Relaxed structures from a DFT study of Sr on Al's site in AlN (P63mc)

They can include metastable forms and reference structures, such as a clean host or a free molecule. Learned potentials proposed many of the starting structures, and made any amorphous part.

A periodic cell (Al149N150Sr, charge +1, net moment 2 μB), relaxed in r2SCAN:
300
Lattice="15.5355 0 0 -7.7677 13.4541 0 0 0 14.9367" pbc="T T T"
Al 0.012 1.802 0.001
Al 3.107 1.8 0.002
Al 6.203 1.796 0.001
Al 9.245 1.893 0.028
Al 12.502 1.903 0.028
Al -1.531 4.511 0.008
Al 1.559 4.483 0.002
Al 4.655 4.482 0.001
Al 7.745 4.508 0.007
Al 10.874 4.509 0
Al 6.222 7.145 0.007
Al -3.108 7.179 0
Al -0.009 7.15 0.008
Al 3.103 7.166 0.001
Al 9.323 7.177 0
Al 1.495 9.794 0.014
Al 4.708 9.751 0.028
Al -4.659 9.864 0
Al 7.788 9.855 0
Al -0.093 12.543 0.014
Al -6.18 12.565 0.008
Al -3.134 12.563 0.008
Al 6.345 12.567 0.028
N -0.007 1.79 1.9
N 3.105 1.795 1.9
N 6.217 1.792 1.901
N 9.324 1.794 1.908
N 12.423 1.794 1.908
N -1.553 4.484 1.904
N 1.553 4.483 1.9
N 4.659 4.485 1.9
N 7.766 4.486 1.903
N 10.874 4.484 1.9
N -3.107 7.175 1.9
N -0.001 7.17 1.906
N 3.106 7.18 1.901
N 6.213 7.174 1.903
N 9.319 7.175 1.899
N -4.662 9.868 1.9
N -1.555 9.866 1.9
N 1.549 9.867 1.909
N 4.661 9.87 1.908
N 7.766 9.867 1.9
N -6.215 12.559 1.904
N -3.113 12.559 1.906
N -0.003 12.554 1.909
N 6.211 12.554 1.908
N 3.106 12.557 2.213
Al 1.554 0.899 2.494
Al 4.658 0.898 2.494
Al 7.766 0.892 2.507
Al 13.98 0.896 2.511
Al 0.001 3.588 2.494
Al 3.106 3.588 2.493
Al 6.211 3.587 2.494
Al 9.32 3.597 2.505
Al 12.428 3.598 2.506
Al -1.556 6.28 2.498
Al 1.553 6.277 2.494
Al 4.658 6.277 2.494
Al 7.769 6.28 2.497
Al 10.874 6.282 2.492
Al -3.109 8.969 2.491
Al -0.008 8.964 2.501
Al 3.101 8.971 2.507
Al 6.221 8.965 2.505
Al 9.324 8.968 2.492
Al -4.661 11.658 2.498
Al -1.562 11.657 2.501
Al 7.776 11.655 2.506
Al 10.872 0.912 2.581
Al 1.536 11.651 2.569
Al 4.671 11.651 2.581
N 1.553 0.898 4.39
N 4.659 0.898 4.39
N 7.77 0.896 4.405
N 13.978 0.895 4.407
N 0 3.588 4.39
N 3.107 3.588 4.389
N 6.213 3.588 4.39
N 9.318 3.592 4.399
N 12.431 3.592 4.399
N -1.555 6.279 4.392
N 1.553 6.277 4.39
N 4.66 6.278 4.39
N 7.768 6.279 4.392
N 10.874 6.279 4.389
N -3.109 8.969 4.388
N -0.004 8.964 4.397
N 3.107 8.972 4.405
N 6.216 8.965 4.398
N 9.321 8.969 4.389
N -4.662 11.659 4.392
N -1.561 11.66 4.397
N 7.772 11.661 4.399
N 10.874 0.936 4.461
N 1.519 11.641 4.457
N 4.694 11.641 4.461
Al 0.004 1.797 4.983
Al 3.107 1.796 4.981
Al 6.21 1.796 4.982
Al 9.312 1.807 5.014
Al 12.434 1.807 5.015
Al -1.55 4.489 4.984
Al 1.555 4.484 4.981
Al 4.659 4.484 4.981
Al 7.763 4.488 4.983
Al 10.874 4.49 4.985
Al -3.108 7.177 4.981
Al -0.001 7.171 4.982
Al 3.106 7.172 4.982
Al 6.214 7.17 4.983
Al 9.322 7.176 4.981
Al -4.661 9.865 4.981
Al -1.558 9.865 4.983
Al 1.544 9.854 5.01
Al 4.666 9.853 5.014
Al 7.771 9.864 4.985
Al -6.209 12.559 4.984
Al -3.112 12.559 4.982
Al -0.016 12.556 5.01
Al 3.104 12.556 4.953
Al 6.228 12.557 5.015
N 0.006 1.798 6.878
N 3.107 1.796 6.879
N 6.208 1.798 6.878
N 9.315 1.8 6.908
N 12.434 1.8 6.908
N -1.55 4.487 6.88
N 1.555 4.485 6.879
N 4.659 4.485 6.879
N 7.764 4.487 6.88
N 10.874 4.489 6.88
N -3.108 7.176 6.879
N 0 7.173 6.879
N 3.107 7.169 6.878
N 6.214 7.172 6.88
N 9.321 7.176 6.878
N -4.661 9.866 6.879
N -1.557 9.865 6.879
N 1.551 9.859 6.904
N 4.662 9.859 6.908
N 7.771 9.865 6.88
N -6.211 12.56 6.88
N -3.11 12.56 6.879
N -0.008 12.56 6.904
N 3.107 12.558 6.884
N 6.222 12.559 6.908
Al 1.557 0.899 7.468
Al 4.658 0.898 7.468
Al 7.755 0.902 7.471
Al 10.874 0.893 7.471
Al 13.994 0.904 7.47
Al 0.003 3.591 7.468
Al 3.107 3.588 7.469
Al 6.211 3.59 7.468
Al 9.319 3.599 7.47
Al 12.43 3.6 7.47
Al -1.554 6.281 7.467
Al 1.553 6.276 7.468
Al 4.66 6.276 7.468
Al 7.768 6.28 7.467
Al 10.875 6.283 7.469
Al -3.109 8.969 7.469
Al -0.008 8.964 7.47
Al 3.105 8.957 7.471
Al 6.223 8.963 7.47
Al 9.325 8.968 7.469
Al -4.66 11.66 7.467
Al -1.563 11.657 7.47
Al 1.556 11.662 7.469
Al 4.656 11.662 7.471
Al 7.779 11.656 7.47
N 1.556 0.899 9.368
N 4.659 0.898 9.368
N 7.755 0.903 9.362
N 10.875 0.896 9.394
N 13.995 0.905 9.361
N 0.002 3.59 9.368
N 3.107 3.588 9.369
N 6.212 3.59 9.368
N 9.32 3.602 9.364
N 12.43 3.603 9.364
N -1.555 6.282 9.365
N 1.553 6.277 9.368
N 4.661 6.277 9.368
N 7.77 6.28 9.365
N 10.875 6.283 9.368
N -3.108 8.969 9.368
N -0.009 8.965 9.365
N 3.106 8.956 9.362
N 6.226 8.962 9.364
N 9.325 8.968 9.368
N -4.659 11.659 9.365
N -1.563 11.655 9.365
N 1.556 11.662 9.388
N 4.659 11.662 9.394
N 7.781 11.655 9.364
Al 9.301 1.809 9.924
Al 12.447 1.81 9.923
Al 1.55 9.848 9.933
Al 4.664 9.842 9.924
Al -0.018 12.564 9.933
Al 6.238 12.566 9.923
Al 0.01 1.8 9.957
Al 3.108 1.796 9.957
Al 6.206 1.798 9.958
Al -1.548 4.492 9.951
Al 1.555 4.485 9.957
Al 4.659 4.484 9.957
Al 7.763 4.49 9.952
Al 10.875 4.493 9.953
Al -3.107 7.178 9.955
Al -0.001 7.172 9.953
Al 3.106 7.167 9.958
Al 6.216 7.169 9.952
Al 9.322 7.177 9.955
Al -4.659 9.867 9.955
Al -1.557 9.865 9.956
Al 7.775 9.863 9.953
Al -6.205 12.559 9.951
Al -3.111 12.559 9.953
Al 3.104 12.556 9.971
N 9.291 1.818 11.818
N 12.461 1.82 11.817
N 1.551 9.834 11.824
N 4.666 9.829 11.818
N -0.03 12.572 11.824
N 6.252 12.573 11.817
N 0.008 1.799 11.86
N 3.108 1.797 11.858
N 6.208 1.798 11.86
N -1.544 4.493 11.85
N 1.556 4.485 11.858
N 4.659 4.484 11.858
N 7.759 4.491 11.851
N 10.875 4.488 11.856
N -3.106 7.176 11.856
N 0 7.168 11.851
N 3.107 7.169 11.86
N 6.215 7.166 11.851
N 9.321 7.176 11.856
N -4.66 9.867 11.856
N -1.554 9.867 11.858
N 7.77 9.866 11.856
N -6.203 12.562 11.85
N -3.114 12.562 11.851
N 3.112 12.561 11.955
Al 10.875 0.986 12.318
Al 4.738 11.617 12.318
Al 1.56 0.898 12.443
Al 4.656 0.897 12.444
Al 7.759 0.9 12.431
Al 13.992 0.903 12.424
Al 0.004 3.593 12.443
Al 3.107 3.588 12.444
Al 6.21 3.591 12.444
Al 9.311 3.608 12.431
Al 12.44 3.611 12.429
Al -1.553 6.282 12.442
Al 1.551 6.276 12.444
Al 4.661 6.275 12.444
Al 7.769 6.28 12.441
Al 10.876 6.285 12.444
Al -3.109 8.969 12.446
Al -0.009 8.955 12.441
Al 3.105 8.961 12.431
Al 6.226 8.951 12.431
Al 9.327 8.968 12.444
Al 1.475 11.615 12.381
Al -4.658 11.66 12.442
Al -1.572 11.661 12.441
Al 7.793 11.659 12.429
N 10.878 1.342 14.201
N 5.047 11.441 14.201
N 1.239 11.479 14.234
N 1.554 0.898 14.348
N 4.656 0.899 14.348
N 7.776 0.891 14.346
N 13.969 0.89 14.344
N 0.001 3.589 14.348
N 3.106 3.588 14.346
N 6.212 3.588 14.348
N 9.3 3.645 14.336
N 12.451 3.65 14.334
N -1.558 6.28 14.343
N 1.552 6.275 14.348
N 4.659 6.277 14.348
N 7.771 6.281 14.343
N 10.874 6.289 14.345
N -0.039 8.916 14.342
N 6.253 8.923 14.336
N -3.115 8.965 14.345
N 3.105 8.98 14.346
N 9.329 8.965 14.345
N 7.833 11.65 14.334
N -4.662 11.656 14.343
N -1.62 11.654 14.342
Sr 3.15 12.582 14.807
Al -1.568 9.859 14.934

A periodic cell (Al149N150Sr, net moment 1 μB), relaxed in r2SCAN:
300
Lattice="15.5355 0 0 -7.7677 13.4541 0 0 0 14.9367" pbc="T T T"
Al 6.213 1.794 0
Al 9.318 1.795 0.002
Al -1.553 4.484 0
Al 7.76 4.476 0
Al 10.881 4.48 0.002
Al 0.001 7.175 0
Al -1.547 9.863 0.002
Al -3.104 12.568 -0.001
Al -0.003 12.559 0.002
Al 3.097 12.563 -0.001
N 7.316 10.127 1.722
N 9.33 6.847 1.793
N -4.372 10.023 1.793
N 0.003 1.794 1.902
N 3.107 1.797 1.901
N 6.215 1.793 1.899
N 9.319 1.787 1.9
N 12.424 1.794 1.897
N 7.737 4.424 1.898
N 10.907 4.426 1.9
N -1.545 4.48 1.903
N 1.556 4.483 1.899
N 4.658 4.483 1.901
N -3.105 7.174 1.9
N 0.008 7.17 1.903
N 3.108 7.173 1.902
N 6.227 7.185 1.897
N -1.486 9.868 1.9
N 1.551 9.87 1.897
N 4.582 9.881 1.885
N -6.217 12.541 1.897
N -3.07 12.614 1.898
N 0.005 12.562 1.9
N 3.093 12.565 1.898
N 6.161 12.618 1.885
Sr 9.194 9.043 2.427
Al 1.56 0.9 2.489
Al 4.671 0.919 2.497
Al 7.766 0.898 2.489
Al 10.87 0.901 2.489
Al 13.969 0.936 2.496
Al 0.006 3.59 2.491
Al 3.105 3.589 2.491
Al 6.2 3.567 2.497
Al 9.324 3.579 2.483
Al 12.444 3.574 2.497
Al 7.766 6.199 2.486
Al 10.893 6.214 2.486
Al -1.551 6.277 2.489
Al 1.554 6.271 2.491
Al 4.661 6.271 2.489
Al -3.042 8.985 2.486
Al 0.02 8.962 2.497
Al 3.067 8.961 2.496
Al 6.066 8.956 2.509
Al -4.593 11.701 2.486
Al -1.545 11.662 2.483
Al 1.547 11.662 2.489
Al 4.634 11.675 2.486
Al 7.705 11.794 2.509
N 1.554 0.889 4.39
N 4.661 0.901 4.396
N 7.767 0.897 4.391
N 10.876 0.897 4.39
N 13.984 0.897 4.393
N 0.004 3.585 4.391
N 3.107 3.587 4.391
N 6.211 3.585 4.396
N 9.323 3.587 4.39
N 12.436 3.582 4.396
N -1.551 6.277 4.392
N 1.557 6.276 4.391
N 4.668 6.281 4.39
N 7.774 6.276 4.395
N 10.877 6.273 4.398
N -3.101 8.97 4.398
N 0.009 8.965 4.396
N 3.108 8.967 4.393
N 6.219 8.976 4.391
N -4.656 11.656 4.394
N -1.552 11.659 4.39
N 1.554 11.658 4.39
N 4.661 11.66 4.388
N 7.765 11.652 4.391
N 9.322 8.969 4.77
Al 0.004 1.794 4.982
Al 3.108 1.793 4.982
Al 6.216 1.793 4.986
Al 9.321 1.794 4.978
Al 12.427 1.793 4.986
Al -1.55 4.484 4.981
Al 1.555 4.483 4.982
Al 4.661 4.484 4.982
Al 7.768 4.479 4.984
Al 10.879 4.48 4.983
Al -3.109 7.176 4.984
Al 0.002 7.172 4.981
Al 3.109 7.172 4.982
Al 6.226 7.171 4.989
Al -1.548 9.865 4.983
Al 1.553 9.867 4.986
Al 4.653 9.87 4.992
Al -6.205 12.549 4.989
Al -3.102 12.559 4.984
Al -0.001 12.557 4.978
Al 3.103 12.559 4.98
Al 6.207 12.561 4.992
Al 9.329 7.149 5.061
Al -4.634 9.872 5.061
Al 7.75 9.876 5.089
N 0.001 1.794 6.879
N 3.107 1.794 6.88
N 6.215 1.793 6.883
N 9.321 1.792 6.878
N 12.428 1.791 6.882
N -1.55 4.482 6.88
N 1.555 4.484 6.88
N 4.66 4.484 6.88
N 7.764 4.477 6.884
N 10.88 4.475 6.884
N -3.106 7.175 6.89
N 0.003 7.173 6.88
N 3.107 7.174 6.879
N 6.217 7.178 6.891
N -1.543 9.866 6.884
N 1.555 9.867 6.882
N 4.654 9.866 6.887
N -6.215 12.553 6.891
N -3.103 12.564 6.884
N 0.002 12.558 6.878
N 3.106 12.557 6.878
N 6.211 12.563 6.887
N 9.323 7.125 6.951
N -4.616 9.89 6.951
N 7.724 9.892 6.962
Al 9.327 8.966 7.412
Al 1.554 0.899 7.47
Al 4.662 0.9 7.47
Al 7.769 0.896 7.469
Al 10.873 0.897 7.469
Al 13.981 0.903 7.471
Al 0.002 3.588 7.47
Al 3.107 3.588 7.47
Al 6.212 3.584 7.47
Al 9.322 3.585 7.469
Al 12.432 3.585 7.47
Al -1.551 6.277 7.468
Al 1.554 6.276 7.47
Al 4.659 6.276 7.47
Al 7.762 6.263 7.497
Al 10.886 6.263 7.496
Al -3.088 8.968 7.496
Al 0.004 8.967 7.47
Al 3.101 8.967 7.471
Al 6.196 8.967 7.507
Al -4.65 11.672 7.498
Al -1.551 11.66 7.469
Al 1.552 11.661 7.469
Al 4.657 11.662 7.473
Al 7.761 11.676 7.507
N 1.553 0.904 9.366
N 4.66 0.9 9.368
N 7.768 0.897 9.368
N 10.873 0.897 9.368
N 13.981 0.902 9.368
N 0.001 3.588 9.368
N 3.106 3.588 9.368
N 6.211 3.586 9.368
N 9.321 3.585 9.367
N 12.431 3.586 9.367
N -1.547 6.275 9.366
N 1.554 6.277 9.368
N 4.654 6.275 9.366
N 7.76 6.272 9.391
N 10.883 6.272 9.39
N -3.098 8.966 9.39
N 0.002 8.967 9.367
N 3.102 8.967 9.368
N 6.203 8.966 9.398
N 9.32 8.97 9.355
N -4.659 11.67 9.391
N -1.552 11.662 9.367
N 1.552 11.661 9.368
N 4.656 11.663 9.368
N 7.765 11.671 9.398
Al 0 1.797 9.958
Al 3.108 1.796 9.958
Al 6.214 1.794 9.957
Al 9.32 1.794 9.959
Al 12.426 1.796 9.957
Al -1.552 4.484 9.958
Al 1.553 4.484 9.959
Al 4.659 4.483 9.958
Al 7.767 4.476 9.961
Al 10.875 4.477 9.96
Al -3.098 7.17 9.96
Al 0.001 7.174 9.958
Al 3.104 7.173 9.958
Al 6.205 7.166 9.961
Al 9.322 7.182 9.951
Al -4.666 9.862 9.951
Al -1.547 9.869 9.96
Al 1.55 9.867 9.957
Al 4.648 9.871 9.959
Al 7.775 9.862 9.955
Al -6.211 12.569 9.961
Al -3.1 12.562 9.961
Al -0.001 12.558 9.959
Al 3.102 12.56 9.958
Al 6.204 12.565 9.959
N -3.097 7.17 11.848
N 6.202 7.166 11.849
N -6.213 12.572 11.849
N -0.001 1.797 11.857
N 3.107 1.796 11.857
N 6.214 1.794 11.855
N 9.319 1.794 11.858
N 12.424 1.796 11.854
N -1.553 4.484 11.856
N 1.553 4.485 11.858
N 4.658 4.483 11.857
N 7.767 4.475 11.854
N 10.873 4.475 11.853
N 0.001 7.175 11.856
N 3.104 7.174 11.857
N 9.32 7.181 11.866
N -4.666 9.864 11.866
N -1.547 9.872 11.853
N 1.549 9.869 11.854
N 4.643 9.874 11.851
N 7.767 9.867 11.876
N -3.1 12.562 11.854
N -0.001 12.559 11.858
N 3.1 12.561 11.857
N 6.198 12.568 11.851
Al 1.554 0.905 12.448
Al 4.662 0.9 12.446
Al 7.766 0.898 12.448
Al 10.871 0.9 12.446
Al 13.977 0.907 12.442
Al -0.001 3.59 12.447
Al 3.106 3.588 12.447
Al 6.212 3.585 12.446
Al 9.321 3.587 12.449
Al 12.428 3.589 12.446
Al -1.551 6.277 12.449
Al 1.551 6.278 12.447
Al 4.654 6.274 12.448
Al 7.759 6.271 12.427
Al 10.885 6.272 12.426
Al -3.096 8.963 12.426
Al -0.001 8.968 12.446
Al 3.096 8.968 12.442
Al 6.19 8.96 12.407
Al -4.659 11.671 12.427
Al -1.553 11.661 12.449
Al 1.549 11.661 12.446
Al 4.651 11.665 12.442
Al 7.763 11.685 12.407
Al 9.325 8.967 12.471
N 1.553 0.905 14.35
N 4.661 0.905 14.342
N 7.766 0.898 14.347
N 10.873 0.9 14.346
N 13.977 0.913 14.339
N 0.001 3.589 14.347
N 3.105 3.588 14.347
N 6.207 3.583 14.342
N 9.321 3.589 14.349
N 12.433 3.587 14.341
N -1.547 6.274 14.348
N 1.553 6.276 14.347
N 4.653 6.275 14.35
N 7.742 6.263 14.313
N 10.9 6.263 14.31
N -3.081 8.955 14.31
N 0.003 8.965 14.341
N 3.091 8.965 14.339
N 6.167 8.956 14.297
N -4.66 11.69 14.313
N -1.555 11.659 14.349
N 1.55 11.66 14.346
N 4.653 11.664 14.344
N 7.755 11.707 14.297
N 9.305 8.978 14.426
Al 7.689 9.912 14.788
Al -0.002 1.799 14.934
Al 3.11 1.796 14.935
Al 12.424 1.801 14.934
Al 1.553 4.484 14.935
Al 4.66 4.481 14.935
Al 9.325 7.099 14.905
Al -3.105 7.174 14.929
Al 3.102 7.174 14.934
Al 6.212 7.172 14.918
Al -4.593 9.901 14.905
Al 1.545 9.866 14.934
Al 4.632 9.868 14.917
Al -6.212 12.561 14.918
Al 6.198 12.581 14.917

A periodic cell (Al149N150Sr, charge -1), relaxed in r2SCAN:
300
Lattice="15.5355 0 0 -7.7677 13.4541 0 0 0 14.9367" pbc="T T T"
Al -0.002 1.795 0.001
Al 3.107 1.795 0.001
Al 6.212 1.795 0.002
Al 9.321 1.793 0.004
Al 12.429 1.795 0.002
Al -1.554 4.483 0.001
Al 1.553 4.485 0
Al 4.66 4.483 0.001
Al 7.761 4.48 0.001
Al 10.881 4.48 0.001
Al 0.001 7.176 0.001
Al 3.105 7.176 0.001
Al -1.547 9.863 0.001
Al 1.553 9.865 0.002
Al 4.653 9.863 0.001
Al -3.107 12.565 0.001
Al 0 12.557 0.004
Al 3.106 12.557 0.004
Al 6.213 12.565 0.001
N 9.321 6.797 1.763
N -4.334 10.055 1.763
N 7.44 10.055 1.763
N 0.002 1.801 1.904
N 3.104 1.801 1.904
N 6.214 1.794 1.9
N 9.321 1.784 1.901
N 12.427 1.794 1.9
N 7.729 4.412 1.899
N 10.912 4.412 1.899
N -1.547 4.483 1.904
N 1.553 4.485 1.9
N 4.653 4.483 1.904
N -3.113 7.179 1.898
N 0.004 7.17 1.904
N 3.102 7.17 1.904
N 6.219 7.179 1.898
N -1.473 9.87 1.899
N 1.553 9.867 1.9
N 4.578 9.87 1.899
N -6.215 12.551 1.898
N -3.064 12.626 1.899
N 0.008 12.562 1.901
N 3.097 12.562 1.901
N 6.17 12.626 1.899
Al 1.553 0.893 2.487
Al 4.668 0.924 2.496
Al 7.766 0.898 2.488
Al 10.875 0.898 2.488
Al 13.973 0.924 2.496
Al 0.004 3.591 2.491
Al 3.101 3.591 2.491
Al 6.195 3.567 2.496
Al 9.321 3.579 2.48
Al 12.447 3.567 2.496
Al 7.758 6.199 2.472
Al 10.884 6.199 2.472
Al -1.558 6.281 2.487
Al 1.553 6.273 2.491
Al 4.664 6.281 2.487
Al -3.034 9.001 2.472
Al 0.026 8.963 2.496
Al 3.079 8.963 2.496
Al 6.14 9.001 2.472
Sr 9.321 8.969 2.519
Al -4.597 11.708 2.472
Al -1.547 11.665 2.48
Al 1.553 11.659 2.488
Al 4.652 11.665 2.48
Al 7.703 11.708 2.472
N 1.553 0.894 4.392
N 4.659 0.904 4.398
N 7.766 0.898 4.391
N 10.875 0.898 4.391
N 13.982 0.904 4.398
N 0.002 3.589 4.392
N 3.104 3.589 4.392
N 6.207 3.585 4.398
N 9.321 3.587 4.389
N 12.434 3.585 4.398
N -1.557 6.28 4.392
N 1.553 6.276 4.392
N 4.663 6.28 4.392
N 7.773 6.277 4.391
N 10.868 6.277 4.391
N -3.109 8.975 4.391
N 0.005 8.965 4.398
N 3.1 8.965 4.398
N 6.215 8.975 4.391
N -4.657 11.656 4.391
N -1.554 11.661 4.389
N 1.553 11.659 4.391
N 4.659 11.661 4.389
N 7.763 11.656 4.391
N 9.321 8.969 4.879
Al 0.002 1.794 4.98
Al 3.104 1.794 4.98
Al 6.214 1.794 4.985
Al 9.321 1.794 4.976
Al 12.427 1.794 4.985
Al -1.553 4.487 4.98
Al 1.553 4.485 4.982
Al 4.659 4.487 4.98
Al 7.765 4.482 4.98
Al 10.876 4.482 4.98
Al -3.117 7.181 4.977
Al -0.001 7.173 4.98
Al 3.107 7.173 4.98
Al 6.223 7.181 4.977
Al -1.551 9.866 4.98
Al 1.553 9.867 4.985
Al 4.656 9.866 4.98
Al -6.215 12.547 4.977
Al -3.107 12.561 4.98
Al -0.001 12.557 4.976
Al 3.107 12.557 4.976
Al 6.212 12.561 4.98
Al 9.321 7.138 5.085
Al -4.629 9.885 5.085
Al 7.734 9.885 5.085
N 0 1.796 6.88
N 3.106 1.796 6.88
N 6.215 1.793 6.883
N 9.321 1.792 6.878
N 12.426 1.793 6.883
N -1.552 4.484 6.88
N 1.553 4.485 6.881
N 4.658 4.484 6.88
N 7.761 4.474 6.882
N 10.88 4.474 6.882
N -3.109 7.176 6.887
N 0.001 7.174 6.88
N 3.104 7.174 6.88
N 6.215 7.176 6.887
N -1.542 9.866 6.882
N 1.553 9.868 6.883
N 4.648 9.866 6.882
N -6.215 12.556 6.887
N -3.102 12.568 6.882
N 0.001 12.558 6.878
N 3.105 12.558 6.878
N 6.207 12.568 6.882
N 9.321 7.105 6.966
N -4.6 9.902 6.966
N 7.706 9.902 6.966
Al 9.321 8.969 7.358
Al 1.553 0.898 7.467
Al 4.662 0.902 7.469
Al 7.768 0.896 7.468
Al 10.873 0.896 7.468
Al 13.98 0.902 7.469
Al 0 3.588 7.47
Al 3.105 3.588 7.47
Al 6.21 3.584 7.469
Al 9.321 3.586 7.467
Al 12.431 3.584 7.469
Al -1.553 6.278 7.467
Al 1.553 6.277 7.47
Al 4.659 6.278 7.467
Al 7.755 6.259 7.501
Al 10.887 6.259 7.501
Al -3.085 8.968 7.501
Al 0.004 8.968 7.469
Al 3.101 8.968 7.469
Al 6.19 8.968 7.501
Al -4.651 11.681 7.501
Al -1.552 11.661 7.467
Al 1.553 11.662 7.468
Al 4.658 11.661 7.467
Al 7.756 11.681 7.501
N 9.321 8.969 9.329
N 1.553 0.905 9.364
N 4.66 0.901 9.367
N 7.768 0.897 9.368
N 10.873 0.897 9.368
N 13.981 0.901 9.367
N 0.001 3.589 9.369
N 3.105 3.589 9.369
N 6.21 3.585 9.367
N 9.321 3.584 9.365
N 12.431 3.585 9.367
N -1.547 6.274 9.364
N 1.553 6.277 9.369
N 4.653 6.274 9.364
N 7.755 6.269 9.391
N 10.886 6.269 9.391
N -3.094 8.964 9.391
N 0.003 8.968 9.367
N 3.102 8.968 9.367
N 6.199 8.964 9.391
N -4.659 11.675 9.391
N -1.551 11.662 9.365
N 1.553 11.661 9.368
N 4.657 11.662 9.365
N 7.765 11.675 9.391
Al 9.321 7.188 9.939
Al -4.672 9.86 9.939
Al 7.778 9.86 9.939
Al -0.001 1.795 9.958
Al 3.106 1.795 9.958
Al 6.214 1.794 9.958
Al 9.321 1.793 9.96
Al 12.427 1.794 9.958
Al -1.553 4.484 9.958
Al 1.553 4.485 9.96
Al 4.659 4.484 9.958
Al 7.766 4.476 9.961
Al 10.875 4.476 9.961
Al -3.098 7.17 9.961
Al 0.001 7.175 9.958
Al 3.105 7.175 9.958
Al 6.203 7.17 9.961
Al -1.546 9.87 9.961
Al 1.553 9.867 9.958
Al 4.652 9.87 9.961
Al -6.215 12.569 9.961
Al -3.101 12.562 9.961
Al 0 12.558 9.96
Al 3.106 12.558 9.96
Al 6.207 12.562 9.961
N -3.096 7.169 11.846
N 6.201 7.169 11.846
N -6.215 12.571 11.846
N -0.001 1.796 11.856
N 3.107 1.796 11.856
N 6.215 1.793 11.855
N 9.321 1.792 11.858
N 12.426 1.793 11.855
N -1.552 4.484 11.856
N 1.553 4.485 11.859
N 4.658 4.484 11.856
N 7.767 4.472 11.851
N 10.874 4.472 11.851
N 0.001 7.175 11.856
N 3.105 7.175 11.856
N 9.321 7.18 11.853
N -4.665 9.864 11.853
N -1.543 9.873 11.851
N 1.553 9.868 11.855
N 4.649 9.873 11.851
N 7.771 9.864 11.853
N -3.097 12.563 11.851
N 0.001 12.558 11.858
N 3.104 12.558 11.858
N 6.202 12.563 11.851
Al 4.661 0.899 12.448
Al 7.767 0.897 12.449
Al 10.874 0.897 12.449
Al 13.98 0.899 12.448
Al -0.001 3.588 12.449
Al 3.107 3.588 12.449
Al 6.212 3.586 12.448
Al 12.429 3.586 12.448
Al 1.553 6.279 12.449
Al 7.759 6.273 12.422
Al 10.882 6.273 12.422
Al -3.099 8.965 12.422
Al 0.001 8.969 12.448
Al 3.104 8.969 12.448
Al 6.205 8.965 12.422
Al -4.661 11.67 12.422
Al 1.553 11.66 12.449
Al 7.766 11.67 12.422
Al 1.553 0.9 12.451
Al 9.321 3.586 12.451
Al -1.552 6.277 12.451
Al 4.657 6.277 12.451
Al 9.321 8.969 12.474
Al -1.553 11.661 12.451
Al 4.658 11.661 12.451
N 1.553 0.906 14.349
N 4.661 0.906 14.342
N 7.767 0.897 14.348
N 10.874 0.897 14.348
N 13.98 0.906 14.342
N 0.001 3.589 14.348
N 3.105 3.589 14.348
N 6.207 3.583 14.342
N 9.321 3.586 14.35
N 12.435 3.583 14.342
N -1.547 6.274 14.349
N 1.553 6.277 14.348
N 4.652 6.274 14.349
N 7.738 6.258 14.301
N 10.903 6.258 14.301
N -3.076 8.955 14.301
N 0.007 8.966 14.342
N 3.098 8.966 14.342
N 6.181 8.955 14.301
N -4.658 11.696 14.301
N -1.553 11.661 14.35
N 1.553 11.66 14.348
N 4.659 11.661 14.35
N 7.764 11.696 14.301
N 9.321 8.969 14.404
Al 9.321 7.103 14.898
Al -3.11 7.177 14.923
Al 6.216 7.177 14.923
Al -4.599 9.903 14.898
Al 7.704 9.903 14.898
Al -6.215 12.554 14.923
